Relaxed crystal structures

CdMn3O4 (P63mc), relaxed in r2SCAN+U:
{"group": "P6_3mc", "cell": {"a": 6.872, "c": 5.5}, "sites": [["Cd", "2b", "1/3", "2/3", 0], ["Mn", "6c", 0.8349, 0.1651, -0.0017], ["O", "2b", "1/3", "2/3", 0.404], ["O", "6c", 0.8407, 0.1593, 0.372]]}

MnO (P63/m), relaxed in r2SCAN+U:
{"group": "P6_3/m", "cell": {"a": 7.958, "c": 3.505}, "sites": [["Mn", "6h", 0.3287, 0.4015, 0.25], ["O", "6h", 0.0826, 0.4085, 0.25]]}

Mn4Mo3O13 (R3), relaxed in r2SCAN+U:
{"group": "R3", "cell": {"a": 11.56, "c": 15.06}, "sites": [["Mn", "3a", 0, 0, 0.137], ["Mn", "9b", 0.1992, 0.1208, -0.0455], ["Mo", "9b", 0.3291, 0.128, 0.1672], ["O", "3a", 0, 0, -0.0021], ["O", "9b", 0.1624, 0.0018, 0.1887], ["O", "9b", 0.3328, 0.1676, 0.0535], ["O", "9b", 0.3737, 0.2699, 0.2338], ["O", "9b", 0.4467, 0.0776, 0.1924]]}

Mn7In2O10 (R3m), relaxed in r2SCAN+U:
{"group": "R3m", "cell": {"a": 3.459, "c": 74.635}, "sites": [["In", "3a", 0, 0, 0], ["In", "3a", 0, 0, 0.1491], ["Mn", "3a", 0, 0, 0.7077], ["Mn", "3a", 0, 0, 0.0761], ["Mn", "3a", 0, 0, 0.7781], ["Mn", "3a", 0, 0, 0.8533], ["Mn", "3a", 0, 0, 0.2219], ["Mn", "3a", 0, 0, 0.9239], ["Mn", "3a", 0, 0, 0.2923], ["O", "3a", 0, 0, 0.6803], ["O", "3a", 0, 0, 0.049], ["O", "3a", 0, 0, 0.7509], ["O", "3a", 0, 0, 0.12], ["O", "3a", 0, 0, 0.8159], ["O", "3a", 0, 0, 0.1783], ["O", "3a", 0, 0, 0.8806], ["O", "3a", 0, 0, 0.2491], ["O", "3a", 0, 0, 0.9511], ["O", "3a", 0, 0, 0.3197]]}
